Relaxed structures from a DFT study of the etch step *Zr + *OH + HCl(g) + H2O(g) → *Zr-Cl + H2O(g) + H2O(g) (HCl turning OH into H2O, with H2O as the proton's relay) on hydroxylated monoclinic ZrO2(-111), with 4.5 bridging OH per nm²

They can include metastable forms and reference structures, such as a clean host or a free molecule. Learned potentials proposed many of the starting structures, and made any amorphous part.

A slab (ClH15O79Zr36), relaxed in r2SCAN+rVV10 with the first 45 atoms held:
131
Lattice="11.9703 0 0 -4.9808 11.1149 0 0 0 27.5" pbc="T T F"
H 0.136 2.003 6.001
H 6.455 5.707 6.001
H 0.808 9.414 6
H 7.439 2.711 6.131
H 1.79 6.416 6.131
H -3.862 10.115 6.135
O -0.314 2.757 6.399
O 6.005 6.461 6.4
O 0.357 10.167 6.4
O 7.946 3.331 6.665
O 2.297 7.037 6.664
O -3.355 10.739 6.665
O 10.665 0.424 7.316
O 5.014 4.129 7.315
O -0.636 7.834 7.316
O 4.149 0.677 7.63
O 8.146 0.699 7.563
Zr 9.684 2.355 7.648
O -1.501 4.382 7.631
O 2.496 4.404 7.561
Zr 4.033 6.059 7.648
O -3.155 8.109 7.562
O 4.819 8.087 7.63
Zr -1.617 9.764 7.647
Zr 3.741 2.632 8.046
Zr -1.91 6.337 8.046
Zr 4.411 10.042 8.046
Zr 6.226 0.108 8.101
Zr 0.575 3.813 8.1
Zr 6.894 7.518 8.101
O 1.751 2.014 8.175
O 8.07 5.719 8.178
O 2.42 9.424 8.178
Zr 0.501 0.4 8.405
Zr 6.821 4.106 8.405
Zr 1.17 7.811 8.405
O 5.89 2.14 8.743
O 0.24 5.845 8.743
O 6.559 9.55 8.743
O -0.659 2.231 9.026
O 5.661 5.936 9.027
O 0.01 9.641 9.027
O 8.57 3.07 9.241
O 2.919 6.775 9.241
O -2.731 10.48 9.241
O 3.789 3.011 10.001
O -1.845 6.713 9.991
O 4.471 10.433 9.978
O 6.669 0.203 10.318
O 1.045 3.902 10.336
O 7.359 7.602 10.306
O 0.248 0.315 10.547
O 6.562 4.027 10.546
O 0.907 7.715 10.543
Zr 6.227 9.438 10.835
Zr 5.533 2.054 10.884
Zr -0.079 5.729 10.858
O 4.239 0.458 11.043
O -1.404 4.177 11.005
O 4.918 7.875 11.002
Zr 0.397 9.741 11.138
Zr -0.278 2.349 11.168
Zr 6.041 6.046 11.17
Zr 8.62 3.563 11.255
Zr 2.973 7.257 11.25
Zr -2.68 10.953 11.27
O 9.746 1.735 11.413
O 4.095 5.437 11.413
O -1.561 9.129 11.418
Zr 8.42 0.171 11.562
Zr 2.81 3.855 11.639
Zr -2.87 7.554 11.571
O 2.461 9.288 11.837
O 1.778 1.861 11.902
O 8.102 5.586 11.886
O 7.311 2.006 12.099
O 1.66 5.699 12.133
O -4.014 9.385 12.108
O 5.205 10.299 12.419
O 4.53 2.886 12.494
O -1.1 6.601 12.468
O -0.242 2.86 13.191
O 6.114 6.559 13.185
O 0.461 10.186 13.165
O 8.994 3.679 13.391
O 3.325 7.394 13.379
O -2.348 10.992 13.439
O 8.094 0.043 13.661
O -3.176 7.479 13.686
O 2.415 3.751 13.755
Zr 1.503 1.779 14.009
Zr 7.822 5.477 14.031
Zr 2.229 9.172 13.987
O 6.573 3.879 14.25
O 0.243 0.179 14.271
Zr 7.767 2.098 14.299
Zr 2.089 5.806 14.326
O 0.904 7.614 14.276
Zr -3.587 9.458 14.281
Zr -1.079 7.015 14.413
Zr 5.242 10.681 14.352
Zr 4.575 3.287 14.555
O 5.856 1.433 14.746
O 4.175 5.281 14.676
Zr -0.563 10.988 14.71
O 9.826 1.527 14.774
Zr -1.362 3.569 14.785
Zr 4.961 7.258 14.773
O 6.471 8.898 14.802
O 0.149 5.23 14.874
O 3.283 1.656 15.021
O -1.591 9.028 15.039
O -2.345 5.501 15.117
O 3.991 9.185 15.116
O 6.693 6.281 15.744
O 1.167 9.957 15.727
O 0.371 2.551 15.771
O 8.635 3.145 16.011
O 3.001 6.853 16.009
H 1.708 10.615 16.176
H 0.9 3.152 16.308
H 7.19 6.817 16.369
H 2.556 7.6 16.425
H 0.943 0.055 16.54
H 8.131 3.84 16.451
O -3.481 10.382 16.463
H -2.618 10.612 16.857
O 4.09 0.224 17.031
H 4.234 1.213 17.159
Cl 4.731 3.213 17.164
H -0.247 10.878 17.58

A slab (ClH15O79Zr36), relaxed in r2SCAN+rVV10 with the first 45 atoms held:
131
Lattice="11.9703 0 0 -4.9808 11.1149 0 0 0 27.5" pbc="T T F"
H 0.136 2.003 6.001
H 6.455 5.707 6.001
H 0.808 9.414 6
H 7.439 2.711 6.131
H 1.79 6.416 6.131
H -3.862 10.115 6.135
O -0.314 2.757 6.399
O 6.005 6.461 6.4
O 0.357 10.167 6.4
O 7.946 3.331 6.665
O 2.297 7.037 6.664
O -3.355 10.739 6.665
O 10.665 0.424 7.316
O 5.014 4.129 7.315
O -0.636 7.834 7.316
O 4.149 0.677 7.63
O 8.146 0.699 7.563
Zr 9.684 2.355 7.648
O -1.501 4.382 7.631
O 2.496 4.404 7.561
Zr 4.033 6.059 7.648
O -3.155 8.109 7.562
O 4.819 8.087 7.63
Zr -1.617 9.764 7.647
Zr 3.741 2.632 8.046
Zr -1.91 6.337 8.046
Zr 4.411 10.042 8.046
Zr 6.226 0.108 8.101
Zr 0.575 3.813 8.1
Zr 6.894 7.518 8.101
O 1.751 2.014 8.175
O 8.07 5.719 8.178
O 2.42 9.424 8.178
Zr 0.501 0.4 8.405
Zr 6.821 4.106 8.405
Zr 1.17 7.811 8.405
O 5.89 2.14 8.743
O 0.24 5.845 8.743
O 6.559 9.55 8.743
O -0.659 2.231 9.026
O 5.661 5.936 9.027
O 0.01 9.641 9.027
O 8.57 3.07 9.241
O 2.919 6.775 9.241
O -2.731 10.48 9.241
O 3.801 3.023 9.978
O -1.861 6.716 10.001
O 4.475 10.418 9.991
O 6.69 0.192 10.307
O 1.019 3.908 10.318
O 7.365 7.607 10.336
O 0.238 0.305 10.543
O 6.568 4.02 10.547
O 0.912 7.732 10.547
Zr 5.557 2.028 10.835
Zr -0.118 5.759 10.884
Zr 6.241 9.434 10.859
O 4.248 0.465 11.002
O -1.412 4.163 11.043
O 4.916 7.882 11.005
Zr -0.272 2.331 11.138
Zr 6.042 6.054 11.168
Zr 0.391 9.751 11.169
Zr -2.677 10.962 11.25
Zr 8.621 3.543 11.27
Zr 2.969 7.268 11.255
O 9.74 1.719 11.419
O 4.095 5.44 11.414
O -1.555 9.142 11.413
Zr 8.431 0.145 11.571
Zr 2.77 3.876 11.562
Zr -2.84 7.56 11.639
O 1.791 1.878 11.836
O 8.098 5.566 11.903
O 2.452 9.291 11.886
O 7.287 1.975 12.107
O 1.66 5.711 12.099
O -3.99 9.404 12.132
O 4.535 2.889 12.418
O -1.12 6.591 12.494
O 5.22 10.306 12.468
O -0.209 2.776 13.164
O 6.078 6.566 13.191
O 0.463 10.263 13.185
O 8.952 3.582 13.439
O 3.344 7.384 13.391
O -2.325 11.099 13.378
O 8.125 0.07 13.686
O 2.444 3.748 13.661
O -3.235 7.456 13.755
Zr 1.559 1.762 13.987
Zr 7.823 5.484 14.009
Zr 2.171 9.183 14.031
O 0.923 7.584 14.248
O 0.234 0.204 14.275
Zr 7.713 2.048 14.281
O 6.563 3.884 14.271
Zr 2.117 5.803 14.299
Zr -3.561 9.511 14.326
Zr 4.572 3.271 14.352
Zr 5.241 10.721 14.414
Zr -1.075 6.993 14.556
Zr -1.232 3.578 14.71
O 0.206 5.138 14.745
O -1.475 8.986 14.674
O 5.802 1.489 14.801
O 4.176 5.232 14.774
Zr 4.958 7.274 14.785
Zr -0.69 10.963 14.773
O 6.469 8.936 14.874
O 9.71 1.619 15.039
O -2.367 5.36 15.021
O 3.321 1.775 15.116
O 3.975 9.206 15.117
O 0.497 2.547 15.726
O 1.043 9.986 15.744
O 6.691 6.257 15.771
O 2.984 6.85 16.011
O -2.649 10.558 16.009
H 1.039 3.205 16.176
H 7.22 6.859 16.307
H 1.887 0.19 16.425
H 1.54 10.52 16.371
O 7.82 2.971 16.464
H 7.262 3.759 16.541
H 2.48 7.545 16.451
H 8.683 3.202 16.857
O -1.559 3.928 17.032
H -1.414 4.916 17.161
Cl -0.915 6.918 17.164
H -0.916 3.465 17.58

A slab (ClH11O77Zr36), relaxed in r2SCAN+rVV10 with the first 45 atoms held:
125
Lattice="11.9703 0 0 -4.9808 11.1149 0 0 0 27.5" pbc="T T F"
H 0.136 2.003 6.001
H 6.455 5.707 6.001
H 0.808 9.414 6
H 7.439 2.71 6.131
H 1.79 6.416 6.131
H -3.862 10.115 6.135
O -0.314 2.757 6.399
O 6.005 6.461 6.4
O 0.357 10.167 6.4
O 7.946 3.331 6.665
O 2.297 7.037 6.664
O -3.355 10.739 6.665
O 10.665 0.424 7.316
O 5.014 4.129 7.315
O -0.636 7.834 7.316
O 4.15 0.677 7.63
O 8.146 0.699 7.563
Zr 9.684 2.355 7.648
O -1.501 4.382 7.631
O 2.496 4.404 7.561
Zr 4.033 6.059 7.648
O -3.154 8.109 7.562
O 4.819 8.087 7.63
Zr -1.617 9.764 7.648
Zr 3.741 2.632 8.046
Zr -1.91 6.337 8.046
Zr 4.411 10.042 8.046
Zr 6.226 0.108 8.101
Zr 0.575 3.813 8.1
Zr 6.894 7.518 8.101
O 1.75 2.014 8.175
O 8.07 5.719 8.178
O 2.42 9.424 8.178
Zr 0.501 0.4 8.405
Zr 6.821 4.106 8.405
Zr 1.17 7.811 8.405
O 5.89 2.14 8.743
O 0.24 5.845 8.743
O 6.559 9.55 8.743
O -0.659 2.231 9.026
O 5.661 5.936 9.027
O 0.01 9.641 9.027
O 8.57 3.07 9.241
O 2.919 6.775 9.241
O -2.731 10.48 9.24
O 3.79 3.013 9.98
O -1.86 6.703 9.998
O 4.474 10.43 9.99
O 6.681 0.186 10.308
O 1.027 3.904 10.306
O 7.358 7.598 10.333
O 0.242 0.308 10.541
O 6.567 4.027 10.542
O 0.911 7.724 10.547
Zr 5.558 2.031 10.842
Zr -0.095 5.735 10.848
Zr 6.228 9.442 10.86
O 4.251 0.463 11.04
O -1.409 4.166 11.036
O 4.92 7.881 11.025
Zr -0.269 2.328 11.128
Zr 6.039 6.042 11.18
Zr 0.391 9.742 11.171
Zr 8.613 3.546 11.279
Zr 2.968 7.272 11.261
Zr -2.677 10.954 11.258
O 9.758 1.73 11.44
O 4.084 5.451 11.401
O -1.57 9.123 11.402
Zr 8.426 0.161 11.577
Zr 2.776 3.878 11.575
Zr -2.877 7.555 11.609
O 1.79 1.868 11.863
O 8.095 5.555 11.923
O 2.459 9.298 11.885
O 7.299 1.987 12.076
O 1.65 5.706 12.112
O -4 9.398 12.125
O 4.551 2.964 12.405
O -1.105 6.583 12.466
O 5.218 10.317 12.461
O -0.172 2.873 13.139
O 6.086 6.512 13.213
O 0.42 10.137 13.19
O 3.331 7.381 13.394
O -2.309 11.067 13.393
O 8.929 3.615 13.476
O 8.121 0.069 13.687
O 2.443 3.744 13.676
O -3.216 7.436 13.716
Zr 1.569 1.765 14.014
Zr 2.174 9.191 14.038
Zr 7.824 5.465 14.072
O 0.247 0.213 14.234
Zr 2.144 5.803 14.322
O 0.938 7.581 14.326
Zr -3.558 9.493 14.332
Zr 7.685 2.019 14.365
Zr 4.575 3.251 14.361
O 6.594 3.842 14.429
Zr -1.061 6.954 14.41
Zr 5.25 10.734 14.406
O 5.695 1.413 14.477
Zr -1.226 3.552 14.662
O 0.212 5.189 14.844
O 4.176 5.236 14.757
Zr 4.966 7.281 14.795
O -1.481 8.903 14.804
O 6.484 8.957 14.847
Zr -0.685 10.947 14.776
O 9.808 1.657 14.92
O -2.326 5.387 15.139
O 3.994 9.204 15.101
O 3.304 1.78 15.153
O 0.426 2.565 15.727
O 1.08 10.063 15.744
O 6.69 6.318 15.753
O 3.055 6.869 16.031
O -2.676 10.554 16.012
H 0.942 3.167 16.273
H 1.586 10.718 16.255
H 1.863 0.185 16.433
H 7.168 6.736 16.474
H 2.614 7.615 16.453
Cl 7.513 1.738 16.855

A slab (ClH11O77Zr36), relaxed in r2SCAN+rVV10 with the first 45 atoms held:
125
Lattice="11.9703 0 0 -4.9808 11.1149 0 0 0 27.5" pbc="T T F"
H 0.14 2 6
H 6.45 5.71 6
H 0.81 9.41 6
H 7.44 2.71 6.13
H 1.79 6.42 6.13
H -3.86 10.11 6.13
O -0.31 2.76 6.4
O 6.01 6.46 6.4
O 0.36 10.17 6.4
O 7.95 3.33 6.66
O 2.3 7.04 6.66
O -3.36 10.74 6.67
O 10.67 0.42 7.32
O 5.01 4.13 7.32
O -0.64 7.83 7.32
O 4.15 0.68 7.63
O 8.15 0.7 7.56
Zr 9.68 2.35 7.65
O -1.5 4.38 7.63
O 2.5 4.4 7.56
Zr 4.03 6.06 7.65
O -3.15 8.11 7.56
O 4.82 8.09 7.63
Zr -1.62 9.76 7.65
Zr 3.74 2.63 8.05
Zr -1.91 6.34 8.05
Zr 4.41 10.04 8.05
Zr 6.23 0.11 8.1
Zr 0.57 3.81 8.1
Zr 6.89 7.52 8.1
O 1.75 2.01 8.18
O 8.07 5.72 8.18
O 2.42 9.42 8.18
Zr 0.5 0.4 8.41
Zr 6.82 4.11 8.4
Zr 1.17 7.81 8.41
O 5.89 2.14 8.74
O 0.24 5.85 8.74
O 6.56 9.55 8.74
O -0.66 2.23 9.03
O 5.66 5.94 9.03
O 0.01 9.64 9.03
O 8.57 3.07 9.24
O 2.92 6.78 9.24
O -2.73 10.48 9.24
O 3.799 3.026 9.982
O -1.854 6.718 9.995
O 4.475 10.432 9.989
O 6.685 0.192 10.308
O 1.029 3.904 10.312
O 7.359 7.604 10.325
O 0.239 0.311 10.546
O 6.567 4.025 10.545
O 0.915 7.728 10.548
Zr 5.557 2.031 10.836
Zr -0.089 5.742 10.845
Zr 6.233 9.439 10.855
O 4.245 0.46 11.002
O -1.407 4.172 11.02
O 4.917 7.878 11.005
Zr -0.279 2.337 11.146
Zr 6.046 6.045 11.188
Zr 0.386 9.751 11.17
Zr 8.616 3.566 11.274
Zr 2.974 7.268 11.264
Zr -2.68 10.961 11.26
O 9.75 1.736 11.441
O 4.1 5.436 11.436
O -1.56 9.135 11.422
Zr 8.428 0.161 11.571
Zr 2.772 3.869 11.575
Zr -2.878 7.564 11.602
O 1.774 1.875 11.872
O 8.108 5.576 11.909
O 2.451 9.296 11.885
O 7.303 1.987 12.086
O 1.659 5.708 12.108
O -3.999 9.404 12.118
O 4.501 2.854 12.414
O -1.094 6.598 12.445
O 5.207 10.309 12.448
O -0.196 2.876 13.173
O 6.119 6.599 13.198
O 0.446 10.247 13.196
O 8.986 3.644 13.45
O 3.362 7.388 13.395
O -2.309 11.07 13.392
O 8.106 0.081 13.68
O 2.455 3.759 13.681
O -3.198 7.457 13.704
Zr 1.56 1.773 14.017
Zr 2.198 9.206 14.028
O 6.549 3.885 14.053
Zr 7.849 5.482 14.073
O 0.254 0.21 14.24
Zr 7.714 2.082 14.288
Zr 4.59 3.275 14.346
Zr 2.15 5.806 14.326
O 0.957 7.6 14.266
Zr -3.553 9.495 14.337
Zr -1.034 6.979 14.385
Zr 5.255 10.727 14.388
Zr -1.254 3.566 14.722
O 5.811 1.499 14.801
O 4.197 5.229 14.793
Zr 4.99 7.29 14.78
O -1.46 8.935 14.795
O 6.484 8.944 14.823
Zr -0.686 10.954 14.786
O 9.787 1.601 14.896
O 0.241 5.204 14.863
O 3.323 1.766 15.116
O -2.261 5.44 15.068
O 3.988 9.223 15.117
O 0.426 2.564 15.747
O 6.703 6.294 15.738
O 1.065 10.001 15.76
O 3.041 6.872 16.027
O -2.669 10.562 16.018
H 0.939 3.166 16.295
H 1.571 10.597 16.321
H 1.857 0.189 16.432
H 2.591 7.62 16.438
H 6.644 5.649 16.453
Cl 8.093 3.286 16.567

A slab (ClH11O77Zr36), relaxed in r2SCAN+rVV10 with the first 45 atoms held:
125
Lattice="11.9703 0 0 -4.9808 11.1149 0 0 0 27.5" pbc="T T F"
H 0.14 2 6
H 6.45 5.71 6
H 0.81 9.41 6
H 7.44 2.71 6.13
H 1.79 6.42 6.13
H -3.86 10.11 6.13
O -0.31 2.76 6.4
O 6.01 6.46 6.4
O 0.36 10.17 6.4
O 7.95 3.33 6.66
O 2.3 7.04 6.66
O -3.36 10.74 6.67
O 10.67 0.42 7.32
O 5.01 4.13 7.32
O -0.64 7.83 7.32
O 4.15 0.68 7.63
O 8.15 0.7 7.56
Zr 9.68 2.35 7.65
O -1.5 4.38 7.63
O 2.5 4.4 7.56
Zr 4.03 6.06 7.65
O -3.15 8.11 7.56
O 4.82 8.09 7.63
Zr -1.62 9.76 7.65
Zr 3.74 2.63 8.05
Zr -1.91 6.34 8.05
Zr 4.41 10.04 8.05
Zr 6.23 0.11 8.1
Zr 0.57 3.81 8.1
Zr 6.89 7.52 8.1
O 1.75 2.01 8.18
O 8.07 5.72 8.18
O 2.42 9.42 8.18
Zr 0.5 0.4 8.41
Zr 6.82 4.11 8.4
Zr 1.17 7.81 8.41
O 5.89 2.14 8.74
O 0.24 5.85 8.74
O 6.56 9.55 8.74
O -0.66 2.23 9.03
O 5.66 5.94 9.03
O 0.01 9.64 9.03
O 8.57 3.07 9.24
O 2.92 6.78 9.24
O -2.73 10.48 9.24
O 3.798 3.012 9.991
O -1.855 6.71 9.99
O 4.469 10.427 9.99
O 6.688 0.197 10.318
O 1.033 3.899 10.325
O 7.352 7.608 10.313
O 6.562 4.021 10.541
O 0.911 7.723 10.549
O 0.241 0.318 10.551
Zr 5.562 2.032 10.842
Zr -0.086 5.737 10.846
Zr 6.231 9.442 10.846
O 4.249 0.464 11.012
O -1.397 4.165 11.037
O 4.914 7.876 11.013
Zr -0.284 2.343 11.194
Zr 6.036 6.048 11.169
Zr 0.388 9.751 11.17
Zr 8.616 3.56 11.259
Zr 2.968 7.262 11.266
Zr -2.679 10.96 11.253
O 9.745 1.73 11.429
O 4.093 5.433 11.416
O -1.558 9.135 11.41
Zr 8.425 0.158 11.589
Zr 2.779 3.869 11.587
Zr -2.879 7.572 11.582
O 1.784 1.872 11.881
O 8.09 5.583 11.881
O 2.448 9.283 11.884
O 7.307 2 12.109
O 1.652 5.698 12.113
O -3.999 9.405 12.106
O 4.546 2.885 12.439
O -1.115 6.598 12.431
O 5.21 10.293 12.442
O 6.087 6.549 13.197
O 0.446 10.239 13.197
O -0.204 2.804 13.259
O 9.001 3.681 13.394
O 3.334 7.358 13.398
O -2.301 11.062 13.382
O 8.091 0.043 13.686
O 2.449 3.74 13.687
O -3.21 7.465 13.681
Zr 1.576 1.748 13.997
Zr 7.829 5.5 14.024
Zr 2.197 9.182 14.026
O 0.275 0.179 14.244
O 6.588 3.885 14.233
Zr 7.76 2.081 14.325
Zr 2.099 5.777 14.34
O 0.934 7.581 14.274
Zr -3.541 9.496 14.332
Zr 4.608 3.264 14.38
Zr -1.061 6.968 14.37
Zr 5.271 10.678 14.38
O 9.823 1.522 14.785
Zr -1.398 3.58 14.784
O 0.148 5.187 14.78
O 4.184 5.219 14.787
Zr 4.958 7.246 14.792
O -1.463 8.928 14.791
Zr -0.669 10.938 14.793
O 5.864 1.493 14.88
O 6.511 8.908 14.869
O 3.363 1.735 15.079
O -2.355 5.493 15.13
O 3.994 9.173 15.112
O 6.696 6.267 15.763
O 1.069 9.969 15.766
O 8.637 3.152 16.019
O 2.995 6.842 16.026
O -2.65 10.559 16.019
Cl 0.487 2.544 16.318
H 7.205 6.871 16.315
H 1.578 10.589 16.299
H 1.884 0.188 16.44
H 8.182 3.895 16.432
H 2.538 7.584 16.438

A slab (ClH11O77Zr36), relaxed in r2SCAN+rVV10 with the first 45 atoms held:
125
Lattice="11.9703 0 0 -4.9808 11.1149 0 0 0 27.5" pbc="T T F"
H 0.136 2.003 6.001
H 6.455 5.707 6.001
H 0.808 9.414 6
H 7.439 2.711 6.131
H 1.79 6.416 6.131
H -3.862 10.115 6.135
O -0.314 2.757 6.399
O 6.005 6.461 6.4
O 0.357 10.167 6.4
O 7.946 3.331 6.665
O 2.297 7.037 6.664
O -3.355 10.739 6.665
O 10.665 0.424 7.316
O 5.014 4.129 7.315
O -0.636 7.834 7.316
O 4.149 0.677 7.63
O 8.146 0.699 7.563
Zr 9.684 2.355 7.648
O -1.501 4.382 7.631
O 2.496 4.404 7.561
Zr 4.033 6.059 7.648
O -3.155 8.109 7.562
O 4.819 8.087 7.63
Zr -1.617 9.764 7.647
Zr 3.741 2.632 8.046
Zr -1.91 6.337 8.046
Zr 4.411 10.042 8.046
Zr 6.226 0.108 8.101
Zr 0.575 3.813 8.1
Zr 6.894 7.518 8.101
O 1.751 2.014 8.175
O 8.07 5.719 8.178
O 2.42 9.424 8.178
Zr 0.501 0.4 8.405
Zr 6.821 4.106 8.405
Zr 1.17 7.811 8.405
O 5.89 2.14 8.743
O 0.24 5.845 8.743
O 6.559 9.55 8.743
O -0.659 2.231 9.026
O 5.661 5.936 9.027
O 0.01 9.641 9.027
O 8.57 3.07 9.241
O 2.919 6.775 9.241
O -2.731 10.48 9.241
O 3.797 3.007 9.99
O -1.862 6.701 9.989
O 4.477 10.415 9.983
O 6.68 0.197 10.31
O 1.028 3.903 10.325
O 7.354 7.598 10.322
O 0.237 0.316 10.548
O 6.57 4.021 10.545
O 0.903 7.719 10.54
Zr 5.543 2.034 10.834
Zr -0.087 5.742 10.846
Zr 6.236 9.438 10.854
O 4.245 0.466 11.022
O -1.401 4.167 11.047
O 4.919 7.875 11.024
Zr -0.275 2.338 11.194
Zr 6.038 6.041 11.178
Zr 0.379 9.744 11.166
Zr 8.635 3.568 11.27
Zr 2.969 7.258 11.259
Zr -2.689 10.967 11.261
O 9.733 1.729 11.439
O 4.091 5.432 11.405
O -1.568 9.136 11.406
Zr 8.432 0.135 11.544
Zr 2.776 3.867 11.592
Zr -2.88 7.568 11.592
O 1.793 1.876 11.867
O 8.094 5.566 11.911
O 2.439 9.274 11.862
O 7.298 1.994 12.096
O 1.656 5.703 12.111
O -4.006 9.407 12.108
O -1.111 6.612 12.431
O 5.209 10.305 12.445
O 4.583 2.918 12.451
O -0.223 2.776 13.223
O 6.076 6.507 13.212
O 0.432 10.219 13.188
O 3.339 7.368 13.393
O -2.329 11.062 13.395
O 8.962 3.645 13.482
O 8.084 0.02 13.623
O 2.453 3.745 13.672
O -3.227 7.473 13.682
Zr 1.542 1.767 14.028
Zr 2.179 9.173 14.016
Zr 7.826 5.483 14.064
O 0.223 0.179 14.25
Zr 7.712 2.019 14.179
Zr 2.124 5.787 14.326
O 0.933 7.581 14.266
Zr -3.577 9.499 14.33
Zr 4.601 3.258 14.403
O 6.624 3.838 14.447
Zr -1.072 6.981 14.374
Zr 5.223 10.723 14.393
O 5.833 1.44 14.814
O 0.172 5.211 14.778
O 4.178 5.219 14.783
Zr 4.963 7.274 14.798
O -1.482 8.932 14.796
O 6.457 8.933 14.838
Zr -0.69 10.935 14.784
Zr -1.258 3.62 14.864
O 9.6 1.569 14.967
O 3.35 1.75 15.109
O -2.351 5.491 15.084
O 3.97 9.207 15.11
O 0.51 2.579 15.673
O 6.684 6.313 15.751
O 1.054 9.96 15.754
O 3.021 6.864 16.018
O -2.685 10.556 16.019
H 1.567 10.561 16.305
H 1.853 0.181 16.45
H 2.567 7.603 16.439
H 7.173 6.709 16.478
H 0.55 2.602 16.632
Cl 10.175 3.526 17.297
